Relaxed structures: CsRb2At3

Biaxial strain was applied to CsRb2At3 in the (0001) plane. Positive strain is tensile. Indices refer to the conventional cell of the ordered crystal (P-3m1). On the cubic axes of the simpler crystal in which Rb and Cs aren't told apart, (0001) is of the type {111}. The atoms and the rest of the lattice relaxed, so that the only stress is the imposed one.

CsRb2At3 (P-3m1), relaxed in AM05 (ABINIT):
{"group": "P-3m1", "cell": {"a": 5.484, "c": 13.449}, "sites": [["At", "1b", 0, 0, 0.5], ["At", "2d", "1/3", "2/3", 0.8229], ["Cs", "1a", 0, 0, 0], ["Rb", "2d", "1/3", "2/3", 0.3385]]}

CsRb2At3 (P-3m1), relaxed in rSCAN (VASP):
{"group": "P-3m1", "cell": {"a": 5.456, "c": 13.405}, "sites": [["At", "1b", 0, 0, 0.5], ["At", "2d", "1/3", "2/3", 0.8209], ["Cs", "1a", 0, 0, 0], ["Rb", "2d", "1/3", "2/3", 0.3394]]}

CsRb2At3 (P-3m1), relaxed in MS0 (VASP):
{"group": "P-3m1", "cell": {"a": 5.464, "c": 13.412}, "sites": [["At", "1b", 0, 0, 0.5], ["At", "2d", "1/3", "2/3", 0.8214], ["Cs", "1a", 0, 0, 0], ["Rb", "2d", "1/3", "2/3", 0.3392]]}

CsRb2At3 (P-3m1), relaxed in LDA (CP2K):
{"group": "P-3m1", "cell": {"a": 5.248, "c": 12.79}, "sites": [["At", "1b", 0, 0, 0.5], ["At", "2d", "1/3", "2/3", 0.8211], ["Cs", "1a", 0, 0, 0], ["Rb", "2d", "1/3", "2/3", 0.3392]]}

CsRb2At3 (P-3m1), -0.5% biaxial strain in the (0001) plane, relaxed in r2SCAN (our DFT code):
{"group": "P-3m1", "cell": {"a": 5.414, "c": 13.454}, "sites": [["At", "1b", 0, 0, 0.5], ["At", "2d", "1/3", "2/3", 0.8209], ["Cs", "1a", 0, 0, 0], ["Rb", "2d", "1/3", "2/3", 0.3394]]}

CsRb2At3 (P-3m1), -0.5% biaxial strain in the (0001) plane, relaxed in PBEsol (VASP):
{"group": "P-3m1", "cell": {"a": 5.33, "c": 13.23}, "sites": [["At", "1b", 0, 0, 0.5], ["At", "2d", "1/3", "2/3", 0.8219], ["Cs", "1a", 0, 0, 0], ["Rb", "2d", "1/3", "2/3", 0.339]]}

CsRb2At3 (P-3m1), -0.5% biaxial strain in the (0001) plane, relaxed in AM05 (ABINIT):
{"group": "P-3m1", "cell": {"a": 5.456, "c": 13.521}, "sites": [["At", "1b", 0, 0, 0.5], ["At", "2d", "1/3", "2/3", 0.8229], ["Cs", "1a", 0, 0, 0], ["Rb", "2d", "1/3", "2/3", 0.3385]]}

CsRb2At3 (P-3m1), -0.5% biaxial strain in the (0001) plane, relaxed in rSCAN (VASP):
{"group": "P-3m1", "cell": {"a": 5.429, "c": 13.481}, "sites": [["At", "1b", 0, 0, 0.5], ["At", "2d", "1/3", "2/3", 0.821], ["Cs", "1a", 0, 0, 0], ["Rb", "2d", "1/3", "2/3", 0.3394]]}

CsRb2At3 (P-3m1), -0.5% biaxial strain in the (0001) plane, relaxed in MS0 (VASP):
{"group": "P-3m1", "cell": {"a": 5.436, "c": 13.494}, "sites": [["At", "1b", 0, 0, 0.5], ["At", "2d", "1/3", "2/3", 0.8215], ["Cs", "1a", 0, 0, 0], ["Rb", "2d", "1/3", "2/3", 0.3391]]}

CsRb2At3 (P-3m1), -0.5% biaxial strain in the (0001) plane, relaxed in LDA (CP2K):
{"group": "P-3m1", "cell": {"a": 5.222, "c": 12.882}, "sites": [["At", "1b", 0, 0, 0.5], ["At", "2d", "1/3", "2/3", 0.8213], ["Cs", "1a", 0, 0, 0], ["Rb", "2d", "1/3", "2/3", 0.3391]]}

CsRb2At3 (P-3m1), +0.5% biaxial strain in the (0001) plane, relaxed in r2SCAN (our DFT code):
{"group": "P-3m1", "cell": {"a": 5.468, "c": 13.289}, "sites": [["At", "1b", 0, 0, 0.5], ["At", "2d", "1/3", "2/3", 0.8208], ["Cs", "1a", 0, 0, 0], ["Rb", "2d", "1/3", "2/3", 0.3394]]}

CsRb2At3 (P-3m1), +0.5% biaxial strain in the (0001) plane, relaxed in PBEsol (VASP):
{"group": "P-3m1", "cell": {"a": 5.383, "c": 13.055}, "sites": [["At", "1b", 0, 0, 0.5], ["At", "2d", "1/3", "2/3", 0.8217], ["Cs", "1a", 0, 0, 0], ["Rb", "2d", "1/3", "2/3", 0.3391]]}

CsRb2At3 (P-3m1), +0.5% biaxial strain in the (0001) plane, relaxed in AM05 (ABINIT):
{"group": "P-3m1", "cell": {"a": 5.511, "c": 13.374}, "sites": [["At", "1b", 0, 0, 0.5], ["At", "2d", "1/3", "2/3", 0.8228], ["Cs", "1a", 0, 0, 0], ["Rb", "2d", "1/3", "2/3", 0.3385]]}

CsRb2At3 (P-3m1), +0.5% biaxial strain in the (0001) plane, relaxed in rSCAN (VASP):
{"group": "P-3m1", "cell": {"a": 5.483, "c": 13.322}, "sites": [["At", "1b", 0, 0, 0.5], ["At", "2d", "1/3", "2/3", 0.8208], ["Cs", "1a", 0, 0, 0], ["Rb", "2d", "1/3", "2/3", 0.3394]]}

CsRb2At3 (P-3m1), +0.5% biaxial strain in the (0001) plane, relaxed in MS0 (VASP):
{"group": "P-3m1", "cell": {"a": 5.491, "c": 13.33}, "sites": [["At", "1b", 0, 0, 0.5], ["At", "2d", "1/3", "2/3", 0.8213], ["Cs", "1a", 0, 0, 0], ["Rb", "2d", "1/3", "2/3", 0.3392]]}

CsRb2At3 (P-3m1), +0.5% biaxial strain in the (0001) plane, relaxed in LDA (CP2K):
{"group": "P-3m1", "cell": {"a": 5.274, "c": 12.696}, "sites": [["At", "1b", 0, 0, 0.5], ["At", "2d", "1/3", "2/3", 0.821], ["Cs", "1a", 0, 0, 0], ["Rb", "2d", "1/3", "2/3", 0.3392]]}

CsRb2At3 (P-3m1), +1% biaxial strain in the (0001) plane, relaxed in r2SCAN (our DFT code):
{"group": "P-3m1", "cell": {"a": 5.495, "c": 13.203}, "sites": [["At", "1b", 0, 0, 0.5], ["At", "2d", "1/3", "2/3", 0.8207], ["Cs", "1a", 0, 0, 0], ["Rb", "2d", "1/3", "2/3", 0.3395]]}

CsRb2At3 (P-3m1), +1% biaxial strain in the (0001) plane, relaxed in PBEsol (VASP):
{"group": "P-3m1", "cell": {"a": 5.41, "c": 12.965}, "sites": [["At", "1b", 0, 0, 0.5], ["At", "2d", "1/3", "2/3", 0.8216], ["Cs", "1a", 0, 0, 0], ["Rb", "2d", "1/3", "2/3", 0.3391]]}

CsRb2At3 (P-3m1), +1% biaxial strain in the (0001) plane, relaxed in AM05 (ABINIT):
{"group": "P-3m1", "cell": {"a": 5.538, "c": 13.299}, "sites": [["At", "1b", 0, 0, 0.5], ["At", "2d", "1/3", "2/3", 0.8228], ["Cs", "1a", 0, 0, 0], ["Rb", "2d", "1/3", "2/3", 0.3385]]}

CsRb2At3 (P-3m1), +1% biaxial strain in the (0001) plane, relaxed in rSCAN (VASP):
{"group": "P-3m1", "cell": {"a": 5.511, "c": 13.24}, "sites": [["At", "1b", 0, 0, 0.5], ["At", "2d", "1/3", "2/3", 0.8208], ["Cs", "1a", 0, 0, 0], ["Rb", "2d", "1/3", "2/3", 0.3395]]}

CsRb2At3 (P-3m1), +1% biaxial strain in the (0001) plane, relaxed in MS0 (VASP):
{"group": "P-3m1", "cell": {"a": 5.518, "c": 13.244}, "sites": [["At", "1b", 0, 0, 0.5], ["At", "2d", "1/3", "2/3", 0.8212], ["Cs", "1a", 0, 0, 0], ["Rb", "2d", "1/3", "2/3", 0.3393]]}

CsRb2At3 (P-3m1), +1% biaxial strain in the (0001) plane, relaxed in LDA (CP2K):
{"group": "P-3m1", "cell": {"a": 5.3, "c": 12.606}, "sites": [["At", "1b", 0, 0, 0.5], ["At", "2d", "1/3", "2/3", 0.8209], ["Cs", "1a", 0, 0, 0], ["Rb", "2d", "1/3", "2/3", 0.3393]]}

CsRb2At3 (P-3m1), +1% biaxial strain in the (0001) plane, other dimensions held, relaxed in r2SCAN (our DFT code):
{"group": "P-3m1", "cell": {"a": 5.495, "c": 13.371}, "sites": [["At", "1b", 0, 0, 0.5], ["At", "2d", "1/3", "2/3", 0.821], ["Cs", "1a", 0, 0, 0], ["Rb", "2d", "1/3", "2/3", 0.3393]]}

CsRb2At3 (P-3m1), +1% biaxial strain in the (0001) plane, other dimensions held, relaxed in PBEsol (VASP):
{"group": "P-3m1", "cell": {"a": 5.41, "c": 13.134}, "sites": [["At", "1b", 0, 0, 0.5], ["At", "2d", "1/3", "2/3", 0.8219], ["Cs", "1a", 0, 0, 0], ["Rb", "2d", "1/3", "2/3", 0.3391]]}

CsRb2At3 (P-3m1), +1% biaxial strain in the (0001) plane, other dimensions held, relaxed in AM05 (ABINIT):
{"group": "P-3m1", "cell": {"a": 5.538, "c": 13.45}, "sites": [["At", "1b", 0, 0, 0.5], ["At", "2d", "1/3", "2/3", 0.823], ["Cs", "1a", 0, 0, 0], ["Rb", "2d", "1/3", "2/3", 0.3385]]}

CsRb2At3 (P-3m1), +1% biaxial strain in the (0001) plane, other dimensions held, relaxed in rSCAN (VASP):
{"group": "P-3m1", "cell": {"a": 5.511, "c": 13.406}, "sites": [["At", "1b", 0, 0, 0.5], ["At", "2d", "1/3", "2/3", 0.821], ["Cs", "1a", 0, 0, 0], ["Rb", "2d", "1/3", "2/3", 0.3393]]}

CsRb2At3 (P-3m1), +1% biaxial strain in the (0001) plane, other dimensions held, relaxed in MS0 (VASP):
{"group": "P-3m1", "cell": {"a": 5.518, "c": 13.413}, "sites": [["At", "1b", 0, 0, 0.5], ["At", "2d", "1/3", "2/3", 0.8215], ["Cs", "1a", 0, 0, 0], ["Rb", "2d", "1/3", "2/3", 0.3392]]}

CsRb2At3 (P-3m1), +1% biaxial strain in the (0001) plane, other dimensions held, relaxed in LDA (CP2K):
{"group": "P-3m1", "cell": {"a": 5.3, "c": 12.791}, "sites": [["At", "1b", 0, 0, 0.5], ["At", "2d", "1/3", "2/3", 0.8214], ["Cs", "1a", 0, 0, 0], ["Rb", "2d", "1/3", "2/3", 0.3391]]}
